Relaxed structures from a DFT study of an adlayer of CH2CHCH2 on Al/Ni-terminated NiAl(110)

They can include metastable forms and reference structures, such as a clean host or a free molecule. Learned potentials proposed many of the starting structures, and made any amorphous part.

A slab (Al32C12H20Ni32), relaxed in rev-vdW-DF2 with the first 32 atoms held:
96
Lattice="9.9787 0 0 -3.3262 9.408 0 0 0 25" pbc="T T F"
Ni 0 0 6
Al 2.495 0 6
Ni 4.989 0 6
Al 7.484 0 6
Al -0.832 2.352 6
Ni 1.663 2.352 6
Al 4.158 2.352 6
Ni 6.652 2.352 6
Ni -1.663 4.704 6
Al 0.832 4.704 6
Ni 3.326 4.704 6
Al 5.821 4.704 6
Al -2.495 7.056 6
Ni 0 7.056 6
Al 2.495 7.056 6
Ni 4.989 7.056 6
Al 0.832 1.176 8.037
Ni 3.326 1.176 8.037
Al 5.821 1.176 8.037
Ni 8.316 1.176 8.037
Ni 0 3.528 8.037
Al 2.495 3.528 8.037
Ni 4.989 3.528 8.037
Al 7.484 3.528 8.037
Al -0.832 5.88 8.037
Ni 1.663 5.88 8.037
Al 4.158 5.88 8.037
Ni 6.653 5.88 8.037
Ni -1.663 8.232 8.037
Al 0.832 8.232 8.037
Ni 3.326 8.232 8.037
Al 5.821 8.232 8.037
Ni 4.981 0.016 10.012
Ni 9.969 0.006 10.049
Ni 6.674 2.317 9.996
Ni 3.29 4.705 10.048
Al 5.781 4.662 10.023
Ni 4.981 7.071 10.007
Al 2.494 0.006 10.081
Al -0.831 2.366 10.074
Ni 1.676 2.375 10.053
Al 4.163 2.374 10.095
Ni -1.655 4.73 10.11
Al 0.8 4.71 10.115
Al -2.471 7.089 10.093
Al 2.488 7.086 10.078
Al 4.153 9.391 10.087
Ni -0.018 7.03 10.163
Ni 6.569 5.84 11.879
Al 0.86 1.173 11.986
Al 5.837 1.167 11.99
Al 7.379 3.537 11.991
Al 4.174 5.885 11.975
Al 5.788 8.237 12.048
Al 0.797 8.324 12.025
Ni 8.275 1.227 12.105
Al 2.414 3.597 12.053
Ni 1.7 5.962 12.108
Ni 3.381 1.245 12.15
Ni -0.035 3.418 12.239
Al -0.844 5.839 12.237
Ni -1.73 8.325 12.225
Ni 4.911 3.58 12.294
Ni 3.333 8.219 12.28
C 3.727 1.482 14.142
C 8.366 1.596 14.106
C 1.999 6.226 14.105
C 3.894 2.939 14.169
C 8.931 2.942 14.154
C -1.457 6.209 14.192
C 2.495 7.604 14.196
C -1.314 7.673 14.214
C -2.416 8.555 14.186
C 0.337 3.208 14.271
C 5.13 3.614 14.337
H 7.467 5.907 14.32
C 3.867 7.923 14.282
H 2.984 3.52 14.378
H 8.24 3.764 14.38
H 4.61 0.964 14.548
H 2.717 5.515 14.543
H 4.551 7.094 14.505
H -0.351 8.079 14.542
H 6.587 8.14 14.463
H 1.779 8.378 14.501
H 1.059 0.167 14.55
H 9.02 0.843 14.562
H 7.365 1.536 14.553
H 0.977 2.374 14.579
H 1.026 6.1 14.59
H 2.83 1.134 14.673
H 5.982 3.031 14.698
H 0.651 4.171 14.671
H 5.113 4.644 14.703
H 4.157 8.875 14.722
H -0.834 5.691 14.937

A slab (Al32C12H20Ni32), relaxed in rev-vdW-DF2 with the first 32 atoms held:
96
Lattice="9.9787 0 0 -3.3262 9.408 0 0 0 25" pbc="T T F"
Ni 0 0 6
Al 2.495 0 6
Ni 4.989 0 6
Al 7.484 0 6
Al -0.832 2.352 6
Ni 1.663 2.352 6
Al 4.158 2.352 6
Ni 6.652 2.352 6
Ni -1.663 4.704 6
Al 0.832 4.704 6
Ni 3.326 4.704 6
Al 5.821 4.704 6
Al -2.495 7.056 6
Ni 0 7.056 6
Al 2.495 7.056 6
Ni 4.989 7.056 6
Al 0.832 1.176 8.037
Ni 3.326 1.176 8.037
Al 5.821 1.176 8.037
Ni 8.316 1.176 8.037
Ni 0 3.528 8.037
Al 2.495 3.528 8.037
Ni 4.989 3.528 8.037
Al 7.484 3.528 8.037
Al -0.832 5.88 8.037
Ni 1.663 5.88 8.037
Al 4.158 5.88 8.037
Ni 6.653 5.88 8.037
Ni -1.663 8.232 8.037
Al 0.832 8.232 8.037
Ni 3.326 8.232 8.037
Al 5.821 8.232 8.037
Ni 1.68 2.336 10.023
Ni 6.669 2.335 10.023
Ni 1.642 9.401 10.027
Ni 6.632 9.401 10.027
Al -0.826 2.356 10.072
Al 4.164 2.356 10.072
Ni -1.604 4.729 10.117
Al 0.831 4.66 10.068
Ni 3.385 4.729 10.117
Al 5.821 4.66 10.068
Ni 0 7.029 10.086
Ni 4.988 7.029 10.087
Al -2.446 7.084 10.052
Al 2.543 7.084 10.052
Al -0.828 9.387 10.07
Al 4.162 9.387 10.07
Ni 1.705 5.871 11.862
Ni 6.694 5.87 11.86
Al 0.818 1.174 11.963
Al 5.808 1.173 11.963
Al 2.527 3.486 12.024
Al 7.517 3.485 12.022
Al 0.909 8.176 12.024
Al 5.899 8.176 12.023
Ni 3.34 1.116 12.095
Ni 8.33 1.116 12.095
Ni 0.081 3.45 12.213
Ni 5.07 3.448 12.212
Ni -1.637 8.308 12.226
Ni 3.353 8.308 12.227
Al -0.815 5.901 12.26
Al 4.175 5.901 12.261
C 3.166 0.821 14.096
C 8.157 0.82 14.097
C -0.632 8.843 14.138
C 4.358 8.843 14.139
C 0.707 3.384 14.208
C 5.694 3.364 14.206
C -0.569 3.984 14.206
C 4.428 3.985 14.207
C -0.787 5.434 14.286
C 4.232 5.438 14.289
C -2.002 8.488 14.25
C 2.988 8.489 14.252
H 0.109 8.07 14.386
H 5.098 8.069 14.388
H 2.445 1.517 14.541
H 7.436 1.517 14.541
H 3.577 3.344 14.457
H 8.571 3.329 14.457
H 1.55 4.018 14.504
H 6.547 3.982 14.507
H 4.138 0.966 14.583
H 9.129 0.966 14.582
H 5.745 2.335 14.568
H 0.776 2.358 14.574
H -2.684 9.286 14.558
H 2.306 9.287 14.558
H -2.258 7.514 14.663
H 2.731 7.515 14.663
H -1.748 5.681 14.757
H 3.286 5.7 14.78
H 0.035 5.961 14.796
H 5.074 5.952 14.779

A slab (Al32C12H20Ni32), relaxed in rev-vdW-DF2 with the first 32 atoms held:
96
Lattice="9.9787 0 0 -3.3262 9.408 0 0 0 25" pbc="T T F"
Ni 0 0 6
Al 2.495 0 6
Ni 4.989 0 6
Al 7.484 0 6
Al -0.832 2.352 6
Ni 1.663 2.352 6
Al 4.158 2.352 6
Ni 6.652 2.352 6
Ni -1.663 4.704 6
Al 0.832 4.704 6
Ni 3.326 4.704 6
Al 5.821 4.704 6
Al -2.495 7.056 6
Ni 0 7.056 6
Al 2.495 7.056 6
Ni 4.989 7.056 6
Al 0.832 1.176 8.037
Ni 3.326 1.176 8.037
Al 5.821 1.176 8.037
Ni 8.316 1.176 8.037
Ni 0 3.528 8.037
Al 2.495 3.528 8.037
Ni 4.989 3.528 8.037
Al 7.484 3.528 8.037
Al -0.832 5.88 8.037
Ni 1.663 5.88 8.037
Al 4.158 5.88 8.037
Ni 6.653 5.88 8.037
Ni -1.663 8.232 8.037
Al 0.832 8.232 8.037
Ni 3.326 8.232 8.037
Al 5.821 8.232 8.037
Ni 4.972 0.047 10.014
Ni 1.661 2.346 10.034
Ni 6.668 2.332 9.991
Ni 3.334 4.698 10.017
Al 2.524 7.108 10.027
Ni 6.636 9.391 10.041
Al 4.159 2.379 10.083
Al 9.137 2.354 10.079
Ni -1.654 4.736 10.14
Al 0.794 4.68 10.084
Al 5.818 4.675 10.084
Ni -0.022 7.038 10.115
Ni 5.016 7.048 10.073
Al -2.474 7.058 10.113
Al -0.834 9.401 10.072
Al 4.15 9.392 10.101
Ni 1.71 5.935 11.875
Al 0.78 1.19 11.979
Al 5.788 1.237 12.003
Al 2.464 3.534 12.02
Al 7.492 3.468 12.014
Al 4.1 5.88 12.005
Al 0.914 8.242 11.999
Al 5.881 8.191 12.048
Ni 3.336 1.167 12.095
Ni 6.602 5.821 12.102
Ni 8.245 1.139 12.157
Ni 0.034 3.45 12.21
Al -0.86 5.932 12.244
Ni -1.641 8.364 12.235
Ni 4.91 3.552 12.29
Ni 3.375 8.217 12.299
C 3.285 0.781 14.094
C 5.085 4.811 14.148
C 6.339 5.558 14.104
C -0.593 8.842 14.14
C 7.997 0.866 14.155
C 0.782 3.248 14.154
C -0.36 4.08 14.205
C -0.283 5.548 14.205
C 4.414 8.832 14.181
C 4.98 3.422 14.344
H 4.168 5.4 14.316
C 3.136 8.236 14.343
C -1.973 8.564 14.267
H 1.743 3.71 14.424
H 0.75 5.896 14.377
H 0.104 8.023 14.364
H 5.284 8.193 14.391
H 4.291 0.855 14.522
H 0.686 2.224 14.524
H 8.682 3.617 14.535
H 7.166 1.442 14.587
H 2.632 1.528 14.561
H 7.162 4.999 14.569
H 6.247 6.533 14.597
H -2.619 9.387 14.594
H 8.931 1.152 14.655
H 5.863 2.893 14.714
H 4.035 3.023 14.707
H 3.081 7.215 14.726
H -2.256 7.595 14.671
H 2.325 8.879 14.696
H -0.967 6.026 14.921

A slab (Al32C12H20Ni32), relaxed in rev-vdW-DF2 with the first 32 atoms held:
96
Lattice="9.9787 0 0 -3.3262 9.408 0 0 0 25" pbc="T T F"
Ni 0 0 6
Al 2.495 0 6
Ni 4.989 0 6
Al 7.484 0 6
Al -0.832 2.352 6
Ni 1.663 2.352 6
Al 4.158 2.352 6
Ni 6.652 2.352 6
Ni -1.663 4.704 6
Al 0.832 4.704 6
Ni 3.326 4.704 6
Al 5.821 4.704 6
Al -2.495 7.056 6
Ni 0 7.056 6
Al 2.495 7.056 6
Ni 4.989 7.056 6
Al 0.832 1.176 8.037
Ni 3.326 1.176 8.037
Al 5.821 1.176 8.037
Ni 8.316 1.176 8.037
Ni 0 3.528 8.037
Al 2.495 3.528 8.037
Ni 4.989 3.528 8.037
Al 7.484 3.528 8.037
Al -0.832 5.88 8.037
Ni 1.663 5.88 8.037
Al 4.158 5.88 8.037
Ni 6.653 5.88 8.037
Ni -1.663 8.232 8.037
Al 0.832 8.232 8.037
Ni 3.326 8.232 8.037
Al 5.821 8.232 8.037
Ni 4.965 0.009 10.022
Ni 6.654 2.33 10.026
Ni -1.65 4.696 10.043
Ni 0.019 7.066 10.029
Al 2.551 7.08 10.029
Ni 6.632 9.407 10.018
Al -0.81 2.337 10.075
Ni 1.708 2.361 10.139
Al 4.173 2.35 10.109
Ni 3.326 4.644 10.087
Al 0.834 4.654 10.085
Al 5.838 4.688 10.062
Al -2.448 7.056 10.086
Ni 5.042 7.064 10.06
Al -0.843 9.384 10.089
Al 4.153 9.383 10.093
Ni 1.74 5.907 11.886
Al 0.814 1.148 12.008
Al 5.821 1.17 12.017
Al 7.557 3.452 11.989
Al -0.772 5.852 12.03
Al 4.19 5.853 11.973
Al 0.948 8.163 12.026
Al 5.941 8.179 12.037
Ni 3.369 1.06 12.101
Ni 8.301 1.09 12.132
Ni 6.708 5.832 12.094
Ni -0.04 3.5 12.213
Al 2.586 3.484 12.23
Ni 5.138 3.537 12.212
Ni 3.44 8.149 12.29
Ni -1.581 8.198 12.304
C 3.33 0.684 14.11
C 8.063 0.799 14.127
C 5.237 4.683 14.107
C 6.36 5.616 14.083
C 4.5 8.763 14.146
C 0.718 3.283 14.198
C 5.395 3.287 14.243
C 2.042 3.921 14.189
C -0.498 3.998 14.193
C -0.484 8.716 14.185
H 1.963 5.011 14.343
H 4.245 5.102 14.328
C 3.238 8.145 14.334
H 5.385 8.143 14.345
H 0.265 7.934 14.385
C -1.835 8.356 14.354
H 4.332 0.789 14.542
H 0.683 2.228 14.496
H 8.583 3.48 14.541
H -0.459 5.056 14.482
H 8.995 1.089 14.632
H 7.225 1.35 14.573
H 2.649 1.399 14.591
H 4.566 2.704 14.634
H 6.378 2.948 14.583
H 7.261 5.208 14.56
H 6.108 6.57 14.557
H 3.21 7.121 14.712
H -2.055 7.366 14.748
H 2.422 8.772 14.705
H -2.528 9.14 14.681
H 2.744 3.487 14.916

A slab (Al32C15H25Ni32), relaxed in rev-vdW-DF2 with the first 32 atoms held:
104
Lattice="9.9787 0 0 -3.3262 9.408 0 0 0 25" pbc="T T F"
Ni 0 0 6
Al 2.495 0 6
Ni 4.989 0 6
Al 7.484 0 6
Al -0.832 2.352 6
Ni 1.663 2.352 6
Al 4.158 2.352 6
Ni 6.652 2.352 6
Ni -1.663 4.704 6
Al 0.832 4.704 6
Ni 3.326 4.704 6
Al 5.821 4.704 6
Al -2.495 7.056 6
Ni 0 7.056 6
Al 2.495 7.056 6
Ni 4.989 7.056 6
Al 0.832 1.176 8.037
Ni 3.326 1.176 8.037
Al 5.821 1.176 8.037
Ni 8.316 1.176 8.037
Ni 0 3.528 8.037
Al 2.495 3.528 8.037
Ni 4.989 3.528 8.037
Al 7.484 3.528 8.037
Al -0.832 5.88 8.037
Ni 1.663 5.88 8.037
Al 4.158 5.88 8.037
Ni 6.653 5.88 8.037
Ni -1.663 8.232 8.037
Al 0.832 8.232 8.037
Ni 3.326 8.232 8.037
Al 5.821 8.232 8.037
Ni 1.658 2.337 10.036
Ni 6.64 2.382 10.034
Al 0.836 4.69 9.973
Ni 8.3 4.677 10.031
Al -2.496 7.058 10.05
Ni 0.042 7.074 10.032
Ni -3.295 9.392 10.04
Al 2.525 0.005 10.082
Al 7.498 -0.001 10.097
Al 4.161 2.331 10.057
Al 9.123 2.307 10.065
Ni 3.36 4.728 10.079
Al 5.831 4.715 10.104
Ni 1.681 9.4 10.118
Al 2.515 7.044 10.161
Ni 4.974 7.004 10.157
Ni -0.029 3.528 11.934
Al -0.834 5.89 11.918
Al 0.856 1.164 12.04
Al 5.92 1.224 12.014
Al 2.514 3.498 11.959
Ni 1.508 5.636 12.048
Al 5.777 8.283 12.006
Ni 4.986 3.473 12.082
Al 7.49 3.544 12.094
Ni 6.748 5.926 12.142
Ni -1.651 8.242 12.095
Al 0.83 8.189 12.094
Ni 3.328 1.183 12.208
Al 4.179 5.811 12.236
Ni 3.256 8.364 12.226
Ni 8.439 1.223 12.294
H 0.204 3.617 13.692
C 1.115 4.314 13.767
C 2.125 8.101 14.026
C 4.438 1.88 14.098
C 4.72 3.297 14.088
H 1.914 3.629 14.121
C 7.184 5.647 14.14
C 7.068 7.06 14.099
C -1.805 7.995 14.106
H 5.333 1.257 14.234
C 3.902 6.338 14.204
H 1.447 7.259 14.228
C 3.508 7.752 14.177
C 9.064 1.129 14.285
C 3.188 1.251 14.271
H -1.83 5.227 14.435
H 6.089 7.481 14.358
H 0.045 1.62 14.525
H 5.689 3.512 14.546
H 3.933 3.916 14.529
H 1.808 9.004 14.547
H 9.178 0.069 14.552
H 3.194 0.224 14.628
H 6.351 5.099 14.571
H 3.089 5.718 14.588
H -0.884 7.605 14.557
H -2.065 8.959 14.55
H 2.365 1.842 14.685
H 4.149 8.487 14.671
H -0.079 5.837 14.814
H 4.798 6.141 14.803
C 0.778 5.168 14.935
H 7.05 1.165 15.123
C 7.991 1.726 15.099
C 8.072 2.842 15.848
H -0.984 3.424 15.914
C 1.386 5.153 16.133
H 2.236 4.499 16.346
H 7.224 3.189 16.441
H 1.049 5.805 16.941

A slab (Al32C15H25Ni32), relaxed in rev-vdW-DF2 with the first 32 atoms held:
104
Lattice="9.9787 0 0 -3.3262 9.408 0 0 0 25" pbc="T T F"
Ni 0 0 6
Al 2.495 0 6
Ni 4.989 0 6
Al 7.484 0 6
Al -0.832 2.352 6
Ni 1.663 2.352 6
Al 4.158 2.352 6
Ni 6.652 2.352 6
Ni -1.663 4.704 6
Al 0.832 4.704 6
Ni 3.326 4.704 6
Al 5.821 4.704 6
Al -2.495 7.056 6
Ni 0 7.056 6
Al 2.495 7.056 6
Ni 4.989 7.056 6
Al 0.832 1.176 8.037
Ni 3.326 1.176 8.037
Al 5.821 1.176 8.037
Ni 8.316 1.176 8.037
Ni 0 3.528 8.037
Al 2.495 3.528 8.037
Ni 4.989 3.528 8.037
Al 7.484 3.528 8.037
Al -0.832 5.88 8.037
Ni 1.663 5.88 8.037
Al 4.158 5.88 8.037
Ni 6.653 5.88 8.037
Ni -1.663 8.232 8.037
Al 0.832 8.232 8.037
Ni 3.326 8.232 8.037
Al 5.821 8.232 8.037
Al -0.824 2.362 10.019
Ni 6.631 2.384 10.001
Ni -1.649 4.697 10.039
Al -2.44 7.101 10.024
Al 4.149 9.393 9.993
Al 4.155 2.345 10.061
Ni 1.682 2.364 10.094
Al 0.828 4.671 10.052
Ni 3.353 4.697 10.131
Al 5.801 4.713 10.078
Al 2.514 7.027 10.052
Ni 0.055 7.081 10.114
Ni 5.029 7.089 10.139
Al -0.847 9.402 10.08
Ni 1.601 9.357 10.072
Ni 6.637 9.353 10.093
Al 5.83 1.148 11.932
Ni 8.274 1.158 11.87
Ni 6.724 6.013 11.865
Ni 3.381 8.259 11.918
Al 0.761 1.192 12.004
Al 7.435 3.535 12.034
Ni 1.649 5.81 11.961
Al -0.855 5.905 12.013
Ni 3.273 1.167 12.072
Ni 5.063 3.405 12.144
Al 2.554 3.501 12.116
Ni -0.191 3.48 12.154
Al 4.206 5.912 12.171
Ni -1.594 8.25 12.184
Al 0.939 8.201 12.258
Al 5.806 8.31 12.509
H 3.178 8.062 13.719
C 1.756 4.454 13.809
H 1.381 5.523 13.77
C 6.047 3.336 14.008
C 2.136 8.401 14.023
C 2.931 0.978 14.079
C 0.614 3.568 14.06
C -0.714 4.031 14.104
C 4.777 3.961 14.115
C 4.667 5.429 14.143
C -1.441 9.359 14.096
C -1.227 7.958 14.2
H 5.574 0.065 14.258
H 0.877 0.308 14.344
H 6.877 3.997 14.279
H -0.891 5.091 14.341
H 6.156 2.327 14.419
H 5.642 5.888 14.372
H 2.59 1.911 14.543
H 0.805 2.595 14.524
H 3.978 3.352 14.534
H -0.238 7.628 14.525
H 3.865 0.667 14.552
H 8.556 3.351 14.575
H 2.51 4.432 14.601
H -2.034 7.345 14.597
C 5.532 8.472 14.602
H 7.703 0.918 14.679
H 4.646 7.841 14.748
H 3.917 5.821 14.845
C 8.566 0.411 15.132
H 6.338 8.001 15.185
H 1.834 6.602 15.282
C 1.877 7.695 15.304
C 9.237 1.053 16.105
H 8.938 2.042 16.454
C 1.694 8.296 16.491
H 0.113 0.591 16.609
H 1.742 9.383 16.599
H 1.49 7.717 17.392

A slab (Al32C15H25Ni32), relaxed in rev-vdW-DF2 with the first 32 atoms held:
104
Lattice="9.9787 0 0 -3.3262 9.408 0 0 0 25" pbc="T T F"
Ni 0 0 6
Al 2.495 0 6
Ni 4.989 0 6
Al 7.484 0 6
Al -0.832 2.352 6
Ni 1.663 2.352 6
Al 4.158 2.352 6
Ni 6.652 2.352 6
Ni -1.663 4.704 6
Al 0.832 4.704 6
Ni 3.326 4.704 6
Al 5.821 4.704 6
Al -2.495 7.056 6
Ni 0 7.056 6
Al 2.495 7.056 6
Ni 4.989 7.056 6
Al 0.832 1.176 8.037
Ni 3.326 1.176 8.037
Al 5.821 1.176 8.037
Ni 8.316 1.176 8.037
Ni 0 3.528 8.037
Al 2.495 3.528 8.037
Ni 4.989 3.528 8.037
Al 7.484 3.528 8.037
Al -0.832 5.88 8.037
Ni 1.663 5.88 8.037
Al 4.158 5.88 8.037
Ni 6.653 5.88 8.037
Ni -1.663 8.232 8.037
Al 0.832 8.232 8.037
Ni 3.326 8.232 8.037
Al 5.821 8.232 8.037
Al 0.839 4.661 9.981
Al -2.482 7.024 10.049
Ni 0.025 7.087 9.973
Al 2.559 7.09 10.046
Ni -3.286 9.368 10.028
Al 2.53 0.003 10.067
Ni 5.022 0.012 10.09
Al 4.153 2.327 10.073
Al 9.151 2.301 10.078
Ni 1.708 2.36 10.106
Ni 6.65 2.363 10.057
Ni 8.3 4.647 10.063
Ni 3.35 4.687 10.119
Al 5.835 4.69 10.129
Al 4.195 9.394 10.098
Ni 4.99 6.975 10.161
Ni 1.674 5.862 11.803
Al -0.716 5.866 11.909
Al 0.874 1.11 12.011
Al 5.945 1.163 12.026
Ni 0.009 3.518 11.98
Al 0.862 8.177 12.037
Al 5.812 8.241 12.003
Ni 4.928 3.404 12.09
Al 7.494 3.517 12.12
Ni -1.626 8.188 12.075
Ni 3.374 1.08 12.19
Al 2.431 3.553 12.208
Al 4.233 5.769 12.237
Ni 6.849 5.907 12.174
Ni 3.283 8.259 12.215
Ni 8.442 1.159 12.254
H -0.006 3.453 13.725
C 1.106 3.642 13.957
C 4.46 1.784 14.068
C 4.486 3.232 14.066
C 7.362 5.416 14.134
C 7.169 6.823 14.113
C -1.714 7.782 14.069
C 2.335 8.093 14.103
C 9.104 0.924 14.227
C 3.333 0.957 14.246
H 5.453 1.331 14.21
C 3.963 6.184 14.222
C 3.663 7.611 14.21
H 1.552 7.347 14.291
H -1.605 5.067 14.37
H 0.079 1.408 14.481
H 1.403 2.718 14.468
H 3.59 3.686 14.504
H 6.204 7.206 14.456
H -0.777 7.377 14.482
H 5.918 9.268 14.458
H 5.379 3.639 14.552
H 6.595 4.809 14.614
H 3.107 5.601 14.571
H 0.631 5.673 14.619
H 4.397 8.303 14.625
H -1.951 8.734 14.554
H 2.13 9.045 14.585
H 0.172 9.34 14.568
H 2.437 1.391 14.691
H 4.844 5.908 14.813
C 1.069 4.726 14.958
H 7.112 0.877 15.111
C 8.029 1.475 15.072
C 8.073 2.584 15.836
H -1.015 3.212 15.902
C 1.477 4.635 16.235
H 7.214 2.881 16.441
H 1.914 3.714 16.631
H 1.406 5.484 16.915

A slab (Al32C15H25Ni32), relaxed in rev-vdW-DF2 with the first 32 atoms held:
104
Lattice="9.9787 0 0 -3.3262 9.408 0 0 0 25" pbc="T T F"
Ni 0 0 6
Al 2.495 0 6
Ni 4.989 0 6
Al 7.484 0 6
Al -0.832 2.352 6
Ni 1.663 2.352 6
Al 4.158 2.352 6
Ni 6.652 2.352 6
Ni -1.663 4.704 6
Al 0.832 4.704 6
Ni 3.326 4.704 6
Al 5.821 4.704 6
Al -2.495 7.056 6
Ni 0 7.056 6
Al 2.495 7.056 6
Ni 4.989 7.056 6
Al 0.832 1.176 8.037
Ni 3.326 1.176 8.037
Al 5.821 1.176 8.037
Ni 8.316 1.176 8.037
Ni 0 3.528 8.037
Al 2.495 3.528 8.037
Ni 4.989 3.528 8.037
Al 7.484 3.528 8.037
Al -0.832 5.88 8.037
Ni 1.663 5.88 8.037
Al 4.158 5.88 8.037
Ni 6.653 5.88 8.037
Ni -1.663 8.232 8.037
Al 0.832 8.232 8.037
Ni 3.326 8.232 8.037
Al 5.821 8.232 8.037
Al -0.8 2.352 10.025
Ni 6.637 2.369 9.99
Ni -1.652 4.714 10.036
Al 5.817 4.71 10.049
Al 2.524 7.067 9.994
Al 4.146 9.389 10.019
Ni 1.699 2.369 10.141
Al 4.166 2.35 10.091
Al 0.818 4.66 10.061
Ni 3.323 4.652 10.067
Al -2.47 7.053 10.121
Ni 0.017 7.088 10.096
Ni 5.072 7.108 10.129
Ni 6.643 9.336 10.101
Al -0.851 9.392 10.063
Ni 1.622 9.388 10.081
Ni 1.707 5.885 11.843
Ni 8.294 1.138 11.885
Ni 3.299 1.097 12.043
Al 0.776 1.159 12.012
Al 5.841 1.213 11.993
Al 7.544 3.474 11.96
Al 4.167 5.88 11.965
Ni 3.367 8.21 11.974
Ni 6.653 5.797 12.082
Al -0.804 5.868 12.059
Ni -0.062 3.5 12.173
Al 2.569 3.51 12.209
Ni 5.102 3.525 12.184
Ni -1.564 8.207 12.186
Al 0.971 8.196 12.225
Al 5.822 8.242 12.525
H 3.391 8.392 13.717
C 2.925 0.805 14.03
C 2.286 8.349 13.976
C 5.293 4.457 14.116
C 6.449 5.349 14.063
C -1.426 9.17 14.103
C 5.396 3.051 14.204
C 0.701 3.267 14.164
C 2 3.942 14.153
C -0.52 3.968 14.153
C -1.141 7.785 14.186
H 1.857 5.025 14.261
H 0.899 0.086 14.401
H 4.329 4.912 14.38
H 2.095 9.359 14.367
H 3.856 0.501 14.51
H 2.586 1.735 14.488
H 0.65 2.22 14.479
H 6.371 2.635 14.485
H 8.582 3.412 14.495
H 7.342 4.889 14.493
H -0.5 5.017 14.474
H -0.127 7.492 14.476
H 4.549 2.484 14.584
H 6.255 6.295 14.564
H -1.906 7.123 14.587
C 5.557 8.408 14.622
H 7.589 0.78 14.715
H 4.757 7.674 14.82
H 2.716 3.58 14.906
H 2.807 6.452 14.908
C 2.225 7.364 15.073
C 8.484 0.322 15.157
H 6.433 8.051 15.184
C 9.119 0.996 16.13
C 1.58 7.489 16.245
H 8.768 1.968 16.48
H 0.999 8.381 16.493
H 0.024 0.585 16.628
H 1.626 6.702 16.998

A slab (Al32C24H40Ni32), relaxed in rev-vdW-DF2 with the first 32 atoms held:
128
Lattice="9.9787 0 0 -3.3262 9.408 0 0 0 25" pbc="T T F"
Ni 0 0 6
Al 2.495 0 6
Ni 4.989 0 6
Al 7.484 0 6
Al -0.832 2.352 6
Ni 1.663 2.352 6
Al 4.158 2.352 6
Ni 6.652 2.352 6
Ni -1.663 4.704 6
Al 0.832 4.704 6
Ni 3.326 4.704 6
Al 5.821 4.704 6
Al -2.495 7.056 6
Ni 0 7.056 6
Al 2.495 7.056 6
Ni 4.989 7.056 6
Al 0.832 1.176 8.037
Ni 3.326 1.176 8.037
Al 5.821 1.176 8.037
Ni 8.316 1.176 8.037
Ni 0 3.528 8.037
Al 2.495 3.528 8.037
Ni 4.989 3.528 8.037
Al 7.484 3.528 8.037
Al -0.832 5.88 8.037
Ni 1.663 5.88 8.037
Al 4.158 5.88 8.037
Ni 6.653 5.88 8.037
Ni -1.663 8.232 8.037
Al 0.832 8.232 8.037
Ni 3.326 8.232 8.037
Al 5.821 8.232 8.037
Al 4.149 2.344 9.999
Al 0.823 4.696 9.999
Al 7.476 7.048 9.999
Al 4.149 9.4 9.999
Ni 0.032 0.011 10.077
Al 2.513 0.022 10.079
Ni 1.611 2.339 10.095
Al -0.813 2.374 10.079
Ni 6.685 2.363 10.078
Ni 3.359 4.715 10.078
Al 5.84 4.726 10.079
Ni 8.263 4.691 10.095
Ni 4.937 7.043 10.095
Ni 0.033 7.066 10.078
Al 2.513 7.078 10.079
Ni 1.611 9.395 10.095
Ni 8.353 1.104 11.891
Ni 5.026 3.456 11.89
Ni 1.7 5.808 11.891
Ni -1.627 8.16 11.89
Al 5.859 1.123 12.009
Al 2.533 3.475 12.009
Al -0.793 5.827 12.009
Al 5.859 8.179 12.009
Ni 3.403 1.279 12.07
Ni 0.078 3.631 12.071
Ni 6.73 5.984 12.071
Ni 3.404 8.336 12.071
Al 0.886 1.117 12.227
Al 7.538 3.469 12.228
Al 4.213 5.821 12.227
Al 0.886 8.173 12.229
H 8.827 0.937 13.822
H 5.504 3.288 13.821
H 2.176 5.641 13.822
H -1.147 7.989 13.824
H 6.369 0.993 13.938
C 2.979 2.216 13.934
H 3.04 3.343 13.939
C -0.345 4.57 13.934
H -0.283 5.697 13.939
C 6.307 6.922 13.933
H 6.369 8.049 13.939
C 2.979 9.275 13.933
C -0.08 1.226 14.048
C 6.576 3.578 14.049
C 3.249 5.93 14.048
C -0.076 8.279 14.051
H 1.952 2.037 14.274
H -0.187 2.28 14.328
H -1.373 4.392 14.274
H 6.467 4.632 14.329
H 5.279 6.744 14.273
H 3.141 6.984 14.329
H 1.952 9.098 14.273
H -0.184 9.333 14.331
H 4.945 1.784 14.903
H 1.62 4.134 14.903
H -1.708 6.484 14.905
H 4.944 8.837 14.903
C 3.879 1.875 15.081
H 7.719 1.976 15.118
C 0.554 4.226 15.081
H 4.395 4.328 15.113
C 7.205 6.58 15.082
H 1.071 6.679 15.118
C 3.878 8.932 15.081
H -2.256 9.034 15.113
C 0.381 0.461 15.254
C 7.034 2.813 15.258
C 3.709 5.164 15.255
C 0.384 7.514 15.259
C 3.469 1.74 16.349
C 0.144 4.092 16.348
C 6.793 6.451 16.35
C 3.466 8.801 16.349
C 0.026 0.742 16.515
C 6.679 3.099 16.517
C 3.355 5.447 16.515
C 0.028 7.797 16.519
H 2.418 1.83 16.631
H -0.906 4.183 16.631
H 5.743 6.546 16.631
H 2.416 8.895 16.631
H 9.323 1.559 16.76
H 6 3.919 16.761
H 2.677 6.266 16.761
H -0.653 8.615 16.763
H 4.193 1.528 17.138
H 0.868 3.878 17.138
H 7.516 6.238 17.141
H 4.189 8.587 17.139
H 0.411 0.148 17.348
H 3.74 4.853 17.349
H 7.061 2.505 17.352
H 0.412 7.203 17.353
